Relaxed structures from a DFT study of the gas-phase reaction WCl5 + Si(NH2)(OSiH3)3 → W(NH2)Cl4 + SiCl(OSiH3)3; second reactant: a molecular model of an amino group on oxide, surface modeled: silicon oxynitride

They can include metastable forms and fragments. Learned potentials proposed many of the starting structures.

A free molecule (4 Cl, 2 H, 1 N and 1 W atoms, doublet), relaxed in ωB97X-D3(BJ):
8
pbc="F F F"
W 0.003 -0.186 -0.604
Cl -0.725 -2.285 -0.97
Cl 0.741 1.349 -2.076
Cl -2.15 0.638 -0.751
Cl 2.155 -0.944 -0.243
N -0.006 0.369 1.2
H 0.786 0.237 1.816
H -0.805 0.822 1.628

The reactants' complex (5 Cl, 11 H, 1 N, 3 O, 4 Si and 1 W atoms, doublet), relaxed in ωB97X-D3(BJ):
25
pbc="F F F"
W -0.678 -1.039 -2.755
Cl -2.067 -1.371 -0.904
Cl -2.156 -2.106 -4.086
Cl 0.76 -0.661 -4.53
Cl 0.575 -2.822 -2.094
Cl -1.489 1.082 -2.939
N 0.876 0.051 -1.526
H 1.744 -0.462 -1.678
H 1.004 0.948 -1.992
Si 0.656 0.322 0.22
O 0.624 -1.103 0.941
Si -0.165 -2.341 1.695
H 0.707 -2.774 2.815
H -1.459 -1.863 2.234
H -0.364 -3.463 0.754
O -0.627 1.251 0.436
Si -2.206 1.483 0.856
H -2.253 2.765 1.603
H -3.046 1.583 -0.356
H -2.665 0.384 1.734
O 1.988 1.132 0.657
Si 2.454 2.049 1.946
H 2.261 3.484 1.623
H 1.637 1.691 3.134
H 3.886 1.778 2.212
